Relaxed structures: P41212 SiO2(100) on P43212 ZnP2(001)

3 cells of SiO2(100) on 4 of ZnP2(001), with [010] along [100]; the film is strained by +1.7% and −2.0% in the plane and +0.1% along its normal. The learned potential PET-MAD placed the film on the substrate, for up to three pairs of terminations. DFT then relaxed up to 6 Å on each side of the interface, with the rest of the substrate held and the rest of the film rigid, and the same atoms of each slab alone.

The interface (96 O, 64 P, 48 Si and 32 Zn atoms), relaxed in r2SCAN+rVV10:
240
Lattice="5.0366 0 0 0 20.1465 0 0 0 50.4" pbc="T T F"
P 3.63 1.012 6.939
P 3.63 6.048 6.939
P 3.63 11.085 6.939
P 3.63 16.122 6.939
Zn 2.032 4.403 7.347
Zn 2.032 9.44 7.347
Zn 2.032 14.476 7.347
Zn 2.032 19.513 7.347
P 0.034 0.035 8.334
P 2.632 2.392 8.289
P 0.034 5.072 8.334
P 2.632 7.429 8.289
P 0.034 10.109 8.334
P 2.632 12.465 8.289
P 0.034 15.145 8.334
P 2.632 17.502 8.289
P 0.971 1.59 9.532
P 0.971 6.626 9.532
P 0.971 11.663 9.532
P 0.971 16.7 9.532
Zn 4.339 3.268 9.679
Zn 4.339 8.305 9.679
Zn 4.339 13.341 9.679
Zn 4.339 18.378 9.679
Zn 1.743 0.681 11.531
Zn 1.743 5.718 11.531
Zn 1.743 10.755 11.531
Zn 1.743 15.791 11.531
P 3.431 4.037 11.685
P 3.431 9.074 11.685
P 3.431 14.111 11.685
P 3.431 19.147 11.685
P 2.56 2.422 12.914
P 4.995 4.94 12.879
P 2.56 7.459 12.914
P 4.995 9.977 12.879
P 2.56 12.495 12.914
P 4.995 15.014 12.879
P 2.56 17.532 12.914
P 4.995 20.05 12.879
P 4.124 1.519 14.108
P 4.124 6.556 14.108
P 4.124 11.592 14.108
P 4.124 16.629 14.108
Zn 0.775 3.2 14.262
Zn 0.775 8.236 14.262
Zn 0.775 13.273 14.262
Zn 0.775 18.31 14.262
Zn 3.2 0.775 16.123
Zn 3.2 5.811 16.123
Zn 3.2 10.848 16.123
Zn 3.2 15.885 16.123
P 1.519 4.124 16.277
P 1.519 9.161 16.277
P 1.519 14.197 16.277
P 1.519 19.234 16.277
P 2.422 2.56 17.471
P 4.94 4.995 17.506
P 2.422 7.597 17.471
P 4.94 10.032 17.506
P 2.422 12.633 17.471
P 4.94 15.068 17.506
P 2.422 17.67 17.471
P 4.94 20.105 17.506
P 4.071 18.505 18.639
P 4.019 3.449 18.713
P 4.047 13.501 18.715
Zn 0.637 1.78 18.773
P 4.019 8.49 18.76
Zn 0.692 16.838 18.83
Zn 0.681 6.764 18.898
Zn 0.702 11.805 18.908
Zn 3.267 19.459 20.531
P 1.569 0.934 20.666
Zn 3.301 14.473 20.717
Zn 3.307 4.315 20.779
P 1.599 16.116 20.808
Zn 3.276 9.404 20.87
P 1.574 5.973 21.009
P 1.561 11.133 21.044
P 0.104 20.011 21.835
P 2.491 17.792 21.9
P 2.41 2.468 21.969
P 0.013 15.361 22.079
P 0.064 4.994 22.235
P 2.483 12.827 22.186
P 2.448 7.594 22.269
P 5.032 10.234 22.285
Zn 4.224 1.587 22.985
Zn 4.371 17.364 23.213
P 0.879 3.139 23.278
P 1.203 18.807 23.284
P 0.761 8.428 23.371
P 0.921 13.843 23.38
Zn 4.262 12.149 23.58
Zn 4.144 6.628 23.693
O 3.551 17.879 24.861
O 3.735 5.645 25.23
O 3.514 11.89 25.257
Si 1.419 14.963 25.413
Si 1.532 2.77 25.48
O 3.132 3.031 25.453
Si 1.346 8.932 25.507
O 2.905 9.305 25.645
O 0.371 16.171 25.599
O 2.924 15.442 25.695
O 0.347 10.114 25.933
Si 3.893 16.764 25.91
Si 4.014 4.318 26.028
O 1.227 1.319 26.143
O 0.564 3.894 26.093
Si 3.823 10.599 26.102
O 1.004 7.566 26.302
O 1.02 13.78 26.41
O 3.813 17.352 27.435
Si 1.136 0.513 27.598
O 3.562 4.354 27.577
O 3.535 10.866 27.674
O 4.79 19.854 27.74
O 2.284 19.547 27.753
Si 0.75 7.216 27.869
Si 0.697 13.722 27.99
O 4.233 6.857 28.121
O 4.146 13.45 28.127
Si 3.648 18.792 28.179
O 1.702 6.002 28.334
Si 3.259 5.624 28.514
Si 3.206 12.195 28.534
O 1.623 12.511 28.523
O 1.228 1.675 28.726
O 1.163 8.518 28.714
O 1.125 15.096 28.738
O 3.639 18.474 29.786
O 3.55 5.153 30.019
O 3.583 11.873 30.054
Si 1.397 2.142 30.271
Si 1.397 8.857 30.271
Si 1.397 15.573 30.271
O 2.936 2.575 30.488
O 2.936 9.29 30.488
O 2.936 16.006 30.488
O 0.417 3.376 30.62
O 0.417 10.092 30.62
O 0.417 16.807 30.62
Si 3.915 3.81 30.837
Si 3.915 10.525 30.837
Si 3.915 17.241 30.837
O 1.058 0.874 31.209
O 1.058 7.589 31.209
O 1.058 14.305 31.209
O 3.71 4.229 32.381
O 3.71 10.945 32.381
O 3.71 17.66 32.381
Si 0.853 0.451 32.751
Si 0.853 7.167 32.751
Si 0.853 13.882 32.751
O 4.351 0.019 32.969
O 4.351 6.734 32.969
O 4.351 13.45 32.969
O 1.833 5.934 33.099
O 1.833 12.649 33.099
O 1.833 19.364 33.099
Si 3.372 5.5 33.317
Si 3.372 12.215 33.317
Si 3.372 18.931 33.317
O 1.191 1.721 33.687
O 1.191 8.437 33.687
O 1.191 15.152 33.687
O 3.575 5.079 34.859
O 3.575 11.794 34.859
O 3.575 18.51 34.859
Si 1.397 2.142 35.229
Si 1.397 8.857 35.229
Si 1.397 15.573 35.229
O 2.936 2.575 35.446
O 2.936 9.29 35.446
O 2.936 16.006 35.446
O 0.417 3.376 35.578
O 0.417 10.092 35.578
O 0.417 16.807 35.578
Si 3.915 3.81 35.795
Si 3.915 10.525 35.795
Si 3.915 17.241 35.795
O 1.058 0.874 36.167
O 1.058 7.589 36.167
O 1.058 14.305 36.167
O 3.71 4.229 37.338
O 3.71 10.945 37.338
O 3.71 17.66 37.338
Si 0.853 0.451 37.708
Si 0.853 7.167 37.708
Si 0.853 13.882 37.708
O 4.351 0.019 37.926
O 4.351 6.734 37.926
O 4.351 13.45 37.926
O 1.833 5.934 38.056
O 1.833 12.649 38.056
O 1.833 19.364 38.056
Si 3.372 5.5 38.274
Si 3.372 12.215 38.274
Si 3.372 18.931 38.274
O 1.191 1.721 38.644
O 1.191 8.437 38.644
O 1.191 15.152 38.644
O 3.553 5.072 39.826
O 3.553 11.787 39.826
O 3.553 18.503 39.826
Si 1.372 2.098 40.205
Si 1.372 8.814 40.205
Si 1.372 15.529 40.205
O 2.912 2.551 40.448
O 2.912 9.266 40.448
O 2.912 15.982 40.448
O 0.401 3.357 40.514
O 0.401 10.072 40.514
O 0.401 16.788 40.514
Si 3.909 3.773 40.729
Si 3.909 10.489 40.729
Si 3.909 17.204 40.729
O 1.008 0.799 41.088
O 1.008 7.514 41.088
O 1.008 14.23 41.088
O 3.713 4.342 42.262
O 3.713 11.058 42.262
O 3.713 17.773 42.262
Si 0.909 0.786 42.752
Si 3.323 5.779 42.76
Si 0.909 7.501 42.752
Si 3.323 12.495 42.76
Si 0.909 14.217 42.752
Si 3.323 19.21 42.76
O 4.412 0.139 43.033
O 4.412 6.854 43.033
O 4.412 13.57 43.033
O 1.83 6.097 43.077
O 1.83 12.813 43.077
O 1.83 19.528 43.077
O 1.257 2.089 43.459
O 1.257 8.804 43.459
O 1.257 15.52 43.459

The strained slab of P41212 SiO2(100) alone (96 O and 48 Si atoms), relaxed in r2SCAN+rVV10:
144
Lattice="5.0366 0 0 0 20.1465 0 0 0 32" pbc="T T F"
O 3.453 5.472 6.909
O 3.452 12.188 6.909
O 3.449 18.903 6.909
O 2.886 2.76 7.224
O 0.298 3.482 7.222
O 2.885 9.476 7.223
O 0.297 10.198 7.222
O 2.884 16.192 7.224
O 0.296 16.913 7.22
Si 1.393 2.418 7.484
Si 1.392 9.134 7.484
Si 1.391 15.85 7.483
Si 3.822 4.142 7.553
Si 3.821 10.857 7.553
Si 3.82 17.573 7.552
O 1.021 0.988 8.007
O 1.02 7.703 8.007
O 1.018 14.419 8.007
O 3.774 4.132 9.22
O 3.773 10.848 9.22
O 3.774 17.563 9.22
Si 0.851 0.411 9.534
Si 0.851 7.126 9.534
Si 0.85 13.842 9.535
O 1.849 5.902 9.811
O 4.364 6.707 9.772
O 1.848 12.617 9.811
O 4.363 13.422 9.773
O 1.849 19.333 9.811
O 4.364 20.137 9.771
Si 3.388 5.45 10.069
Si 3.387 12.166 10.069
Si 3.388 18.881 10.069
O 1.211 1.706 10.44
O 1.211 8.422 10.44
O 1.211 15.137 10.44
O 3.542 5.083 11.639
O 3.541 11.799 11.639
O 3.542 18.514 11.639
Si 1.387 2.138 11.99
Si 1.387 8.854 11.99
Si 1.387 15.569 11.99
O 2.926 2.571 12.206
O 2.926 9.287 12.206
O 2.926 16.002 12.206
O 0.407 3.372 12.339
O 0.407 10.088 12.339
O 0.407 16.803 12.339
Si 3.905 3.806 12.556
Si 3.905 10.521 12.556
Si 3.905 17.237 12.556
O 1.048 0.87 12.928
O 1.048 7.585 12.928
O 1.048 14.301 12.928
O 3.7 4.225 14.099
O 3.7 10.941 14.099
O 3.7 17.656 14.099
Si 0.843 0.447 14.469
Si 0.843 7.163 14.469
Si 0.843 13.878 14.469
O 4.341 0.015 14.687
O 4.341 6.73 14.687
O 4.341 13.446 14.687
O 1.823 5.93 14.817
O 1.823 12.645 14.817
O 1.823 19.361 14.817
Si 3.362 5.496 15.035
Si 3.362 12.211 15.035
Si 3.362 18.927 15.035
O 1.181 1.717 15.405
O 1.181 8.433 15.405
O 1.181 15.148 15.405
O 3.565 5.075 16.578
O 3.565 11.79 16.578
O 3.565 18.506 16.578
Si 1.387 2.138 16.947
Si 1.387 8.854 16.947
Si 1.387 15.569 16.947
O 2.926 2.571 17.164
O 2.926 9.287 17.164
O 2.926 16.002 17.164
O 0.407 3.372 17.296
O 0.407 10.088 17.296
O 0.407 16.803 17.296
Si 3.905 3.806 17.513
Si 3.905 10.521 17.513
Si 3.905 17.237 17.513
O 1.048 0.87 17.885
O 1.048 7.585 17.885
O 1.048 14.301 17.885
O 3.7 4.225 19.056
O 3.7 10.941 19.056
O 3.7 17.656 19.056
Si 0.843 0.447 19.427
Si 0.843 7.163 19.427
Si 0.843 13.878 19.427
O 4.341 0.015 19.645
O 4.341 6.73 19.645
O 4.341 13.446 19.645
O 1.823 5.93 19.775
O 1.823 12.645 19.775
O 1.823 19.361 19.775
Si 3.362 5.496 19.993
Si 3.362 12.211 19.993
Si 3.362 18.927 19.993
O 1.181 1.717 20.363
O 1.181 8.433 20.363
O 1.181 15.148 20.363
O 3.543 5.068 21.544
O 3.543 11.783 21.544
O 3.543 18.499 21.544
Si 1.361 2.094 21.923
Si 1.361 8.81 21.923
Si 1.361 15.525 21.923
O 2.902 2.547 22.166
O 0.391 3.353 22.232
O 2.902 9.262 22.166
O 0.391 10.069 22.232
O 2.902 15.978 22.166
O 0.391 16.784 22.232
Si 3.899 3.77 22.448
Si 3.899 10.485 22.448
Si 3.899 17.201 22.448
O 0.998 0.795 22.806
O 0.998 7.51 22.806
O 0.998 14.226 22.806
O 3.703 4.338 23.98
O 3.703 11.054 23.98
O 3.703 17.769 23.98
Si 0.899 0.782 24.471
Si 3.313 5.776 24.478
Si 0.899 7.497 24.471
Si 3.313 12.491 24.478
Si 0.899 14.213 24.471
Si 3.313 19.207 24.478
O 4.402 0.135 24.751
O 1.82 6.093 24.795
O 4.402 6.851 24.751
O 1.82 12.809 24.795
O 4.402 13.566 24.751
O 1.82 19.524 24.795
O 1.247 2.085 25.177
O 1.247 8.8 25.177
O 1.247 15.516 25.177

The interface (96 O, 64 P, 48 Si and 32 Zn atoms), relaxed in r2SCAN+rVV10:
240
Lattice="5.0366 0 0 0 20.1465 0 0 0 51.2" pbc="T T F"
P 3.63 1.012 6.582
P 3.63 6.048 6.582
P 3.63 11.085 6.582
P 3.63 16.122 6.582
Zn 2.032 4.403 6.989
Zn 2.032 9.44 6.989
Zn 2.032 14.476 6.989
Zn 2.032 19.513 6.989
P 2.632 2.392 7.931
P 2.632 7.429 7.931
P 2.632 12.465 7.931
P 2.632 17.502 7.931
P 0.034 0.035 7.977
P 0.034 5.072 7.977
P 0.034 10.109 7.977
P 0.034 15.145 7.977
P 0.971 1.59 9.175
P 0.971 6.626 9.175
P 0.971 11.663 9.175
P 0.971 16.7 9.175
Zn 4.339 3.268 9.321
Zn 4.339 8.305 9.321
Zn 4.339 13.341 9.321
Zn 4.339 18.378 9.321
Zn 1.743 0.681 11.174
Zn 1.743 5.718 11.174
Zn 1.743 10.755 11.174
Zn 1.743 15.791 11.174
P 3.431 4.037 11.328
P 3.431 9.074 11.328
P 3.431 14.111 11.328
P 3.431 19.147 11.328
P 4.995 4.94 12.522
P 4.995 9.977 12.522
P 4.995 15.014 12.522
P 4.995 20.05 12.522
P 2.56 2.422 12.556
P 2.56 7.459 12.556
P 2.56 12.495 12.556
P 2.56 17.532 12.556
P 4.124 1.519 13.751
P 4.124 6.556 13.751
P 4.124 11.592 13.751
P 4.124 16.629 13.751
Zn 0.775 3.2 13.905
Zn 0.775 8.236 13.905
Zn 0.775 13.273 13.905
Zn 0.775 18.31 13.905
Zn 3.2 0.775 15.765
Zn 3.2 5.811 15.765
Zn 3.2 10.848 15.765
Zn 3.2 15.885 15.765
P 1.519 4.124 15.919
P 1.519 9.161 15.919
P 1.519 14.197 15.919
P 1.519 19.234 15.919
P 2.422 2.56 17.113
P 4.94 4.995 17.148
P 2.422 7.597 17.113
P 4.94 10.032 17.148
P 2.422 12.633 17.113
P 4.94 15.068 17.148
P 2.422 17.67 17.113
P 4.94 20.105 17.148
P 4.055 3.413 18.324
P 4.038 8.471 18.349
P 4.036 13.503 18.344
P 4.021 18.542 18.375
Zn 0.687 1.713 18.509
Zn 0.668 6.791 18.473
Zn 0.705 11.796 18.517
Zn 0.68 16.887 18.495
Zn 3.226 4.377 20.24
Zn 3.232 14.449 20.315
P 1.544 6.001 20.446
Zn 3.349 9.312 20.427
P 1.58 0.894 20.512
P 1.651 11.028 20.534
Zn 3.271 19.397 20.465
P 1.586 16.24 20.592
P 2.337 2.688 21.541
P 5.024 5.026 21.63
P 0.008 15.176 21.611
P 2.546 7.477 21.696
P 2.61 12.616 21.716
P 0.007 0.105 21.757
P 0.082 10.144 21.805
P 2.339 17.794 22.025
Zn 4.155 2.01 22.818
P 0.92 8.375 22.819
P 0.941 13.562 22.753
Zn 4.26 16.953 22.907
P 0.941 3.546 22.963
Zn 4.223 6.483 23.241
P 0.691 18.717 23.265
Zn 4.353 11.765 23.396
O 2.869 0.891 23.81
O 1.81 14.477 23.776
O 1.903 9.026 23.946
Si 3.037 0.898 25.366
Si 2.066 14.25 25.39
Si 2.119 8.412 25.465
Si 4.586 6.672 25.564
Si 4.549 12.531 25.625
O 3.615 13.904 25.624
O 4.636 0.603 25.696
O 1.125 7.17 25.66
Si 0.601 19.491 25.652
O 3.64 8.022 25.819
O 1.053 13.103 25.87
O 1.797 15.709 26.043
O 2.124 19.825 26.022
O 2.536 2.264 26.08
O 1.691 9.674 26.368
O 5.027 18.425 26.695
O 4.484 5.738 26.912
O 4.2 11.799 27.021
Si 2.014 2.784 27.52
O 0.499 3.357 27.517
Si 1.865 16.11 27.613
O 2.902 17.338 27.825
O 2.982 3.953 28.02
Si 4.487 4.522 27.969
Si 1.489 9.565 27.961
Si 4.465 17.697 28.047
O 0.37 16.393 28.147
O 4.94 9.616 28.267
Si 4.005 10.945 28.355
O 2.158 1.5 28.503
O 2.132 8.181 28.494
O 2.371 14.841 28.451
O 2.42 10.731 28.599
O 4.766 4.94 29.517
O 4.624 18.441 29.47
O 4.597 11.62 29.675
Si 2.474 1.084 30.022
Si 2.474 7.799 30.022
Si 2.474 14.515 30.022
O 4.013 0.651 30.239
O 4.013 7.366 30.239
O 4.013 14.082 30.239
O 1.494 6.565 30.371
O 1.494 13.28 30.371
O 1.494 19.996 30.371
Si 4.992 6.132 30.588
Si 4.992 12.847 30.588
Si 4.992 19.563 30.588
O 2.135 2.352 30.96
O 2.135 9.067 30.96
O 2.135 15.783 30.96
O 4.787 5.712 32.131
O 4.787 12.428 32.131
O 4.787 19.143 32.131
Si 1.929 2.775 32.501
Si 1.929 9.49 32.501
Si 1.929 16.206 32.501
O 0.391 3.207 32.719
O 0.391 9.923 32.719
O 0.391 16.638 32.719
O 2.91 4.008 32.849
O 2.91 10.723 32.849
O 2.91 17.439 32.849
Si 4.449 4.441 33.067
Si 4.449 11.157 33.067
Si 4.449 17.872 33.067
O 2.268 1.505 33.437
O 2.268 8.22 33.437
O 2.268 14.936 33.437
O 4.652 4.863 34.61
O 4.652 11.578 34.61
O 4.652 18.294 34.61
Si 2.474 1.084 34.979
Si 2.474 7.799 34.979
Si 2.474 14.515 34.979
O 4.013 0.651 35.196
O 4.013 7.366 35.196
O 4.013 14.082 35.196
O 1.494 6.565 35.328
O 1.494 13.28 35.328
O 1.494 19.996 35.328
Si 4.992 6.132 35.545
Si 4.992 12.847 35.545
Si 4.992 19.563 35.545
O 2.135 2.352 35.917
O 2.135 9.067 35.917
O 2.135 15.783 35.917
O 4.787 5.712 37.089
O 4.787 12.428 37.089
O 4.787 19.143 37.089
Si 1.929 2.775 37.459
Si 1.929 9.49 37.459
Si 1.929 16.206 37.459
O 0.391 3.207 37.677
O 0.391 9.923 37.677
O 0.391 16.638 37.677
O 2.91 4.008 37.807
O 2.91 10.723 37.807
O 2.91 17.439 37.807
Si 4.449 4.441 38.025
Si 4.449 11.157 38.025
Si 4.449 17.872 38.025
O 2.268 1.505 38.395
O 2.268 8.22 38.395
O 2.268 14.936 38.395
O 4.689 4.83 39.58
O 4.689 11.546 39.58
O 4.689 18.261 39.58
Si 2.546 1.004 39.887
Si 2.546 7.719 39.887
Si 2.546 14.435 39.887
O 4.101 0.637 40.014
O 4.101 7.352 40.014
O 4.101 14.068 40.014
O 1.566 6.504 40.275
O 1.566 13.219 40.275
O 1.566 19.935 40.275
Si 5.035 6.122 40.497
Si 5.035 12.837 40.497
Si 5.035 19.552 40.497
O 2.272 2.237 40.928
O 2.272 8.953 40.928
O 2.272 15.668 40.928
O 4.765 5.827 42.038
O 4.765 12.543 42.038
O 4.765 19.258 42.038
Si 1.863 3.239 42.058
Si 1.863 9.954 42.058
Si 1.863 16.67 42.058
O 0.342 3.336 42.367
O 0.342 10.052 42.367
O 0.342 16.767 42.367
O 2.935 4.132 42.715
O 2.935 10.847 42.715
O 2.935 17.563 42.715
Si 4.506 4.623 43.14
Si 4.506 11.339 43.14
Si 4.506 18.055 43.14
O 4.812 4.81 44.607
O 4.812 11.526 44.607
O 4.812 18.241 44.607

The strained slab of P41212 SiO2(100) alone (96 O and 48 Si atoms), relaxed in r2SCAN+rVV10:
144
Lattice="5.0366 0 0 0 20.1465 0 0 0 34.56" pbc="T T F"
O 1.891 1.491 6.733
O 1.897 8.207 6.734
O 1.872 14.92 6.738
Si 2.348 1.261 8.149
Si 2.349 7.979 8.152
Si 2.339 14.69 8.15
O 3.913 0.687 8.478
O 3.915 7.407 8.484
O 3.904 14.108 8.469
O 1.491 0.023 9.021
O 1.492 6.74 9.022
O 1.481 13.455 9.026
Si 4.995 6.57 9.189
Si 4.984 13.281 9.184
Si 4.994 20 9.186
O 2.243 2.464 9.291
O 2.24 9.183 9.293
O 2.246 15.895 9.291
O 4.581 5.571 10.329
O 4.57 12.285 10.327
O 4.58 19.003 10.328
Si 1.9 2.752 10.808
Si 1.896 9.467 10.81
Si 1.901 16.183 10.807
O 0.326 3.142 11.008
O 0.322 9.857 11.009
O 0.327 16.573 11.007
O 2.82 3.97 11.349
O 2.82 17.401 11.349
Si 4.375 4.355 11.393
O 2.815 10.684 11.355
Si 4.371 11.07 11.393
Si 4.376 17.786 11.392
O 2.217 1.456 11.734
O 2.215 8.171 11.734
O 2.217 14.888 11.734
O 4.691 4.859 12.886
O 4.691 11.575 12.885
O 4.692 18.29 12.885
Si 2.464 1.071 13.277
Si 2.464 7.786 13.277
Si 2.464 14.502 13.277
O 4.003 0.638 13.494
O 4.003 7.353 13.494
O 4.003 14.069 13.494
O 1.484 6.552 13.626
O 1.484 13.268 13.626
O 1.484 19.983 13.626
Si 4.982 6.119 13.843
Si 4.982 12.834 13.843
Si 4.982 19.55 13.843
O 2.125 2.339 14.215
O 2.125 9.054 14.215
O 2.125 15.77 14.215
O 4.777 5.699 15.386
O 4.777 12.415 15.386
O 4.777 19.13 15.386
Si 1.92 2.762 15.756
Si 1.92 9.477 15.756
Si 1.92 16.193 15.756
O 0.381 3.194 15.974
O 0.381 9.91 15.974
O 0.381 16.625 15.974
O 2.9 3.995 16.104
O 2.9 10.71 16.104
O 2.9 17.426 16.104
Si 4.439 4.428 16.322
Si 4.439 11.144 16.322
Si 4.439 17.86 16.322
O 2.258 1.492 16.692
O 2.258 8.207 16.692
O 2.258 14.923 16.692
O 4.642 4.85 17.865
O 4.642 11.565 17.865
O 4.642 18.281 17.865
Si 2.464 1.071 18.234
Si 2.464 7.786 18.234
Si 2.464 14.502 18.234
O 4.003 0.638 18.451
O 4.003 7.353 18.451
O 4.003 14.069 18.451
O 1.484 6.552 18.584
O 1.484 13.268 18.584
O 1.484 19.983 18.584
Si 4.982 6.119 18.801
Si 4.982 12.834 18.801
Si 4.982 19.55 18.801
O 2.125 2.339 19.172
O 2.125 9.054 19.172
O 2.125 15.77 19.172
O 4.777 5.699 20.344
O 4.777 12.415 20.344
O 4.777 19.13 20.344
Si 1.92 2.762 20.714
Si 1.92 9.477 20.714
Si 1.92 16.193 20.714
O 0.381 3.194 20.932
O 0.381 9.91 20.932
O 0.381 16.625 20.932
O 2.9 3.995 21.062
O 2.9 10.71 21.062
O 2.9 17.426 21.062
Si 4.439 4.428 21.28
Si 4.439 11.144 21.28
Si 4.439 17.86 21.28
O 2.258 1.492 21.65
O 2.258 8.207 21.65
O 2.258 14.923 21.65
O 4.679 4.817 22.835
O 4.679 11.533 22.835
O 4.679 18.248 22.835
Si 2.536 0.991 23.143
Si 2.536 7.706 23.143
Si 2.536 14.422 23.143
O 4.091 0.624 23.269
O 4.091 7.339 23.269
O 4.091 14.055 23.269
O 1.556 6.491 23.53
O 1.556 13.206 23.53
O 1.556 19.922 23.53
Si 5.025 6.109 23.752
Si 5.025 12.824 23.752
Si 5.025 19.54 23.752
O 2.263 2.224 24.183
O 2.263 8.94 24.183
O 2.263 15.655 24.183
Si 1.853 3.226 25.313
O 4.755 5.814 25.294
Si 1.853 9.941 25.313
O 4.755 12.53 25.294
Si 1.853 16.657 25.313
O 4.755 19.245 25.294
O 0.332 3.323 25.622
O 0.332 10.039 25.622
O 0.332 16.754 25.622
O 2.925 4.119 25.97
O 2.925 10.834 25.97
O 2.925 17.55 25.97
Si 4.497 4.611 26.395
Si 4.497 11.326 26.395
Si 4.497 18.041 26.395
O 4.802 4.797 27.862
O 4.802 11.513 27.862
O 4.802 18.228 27.862
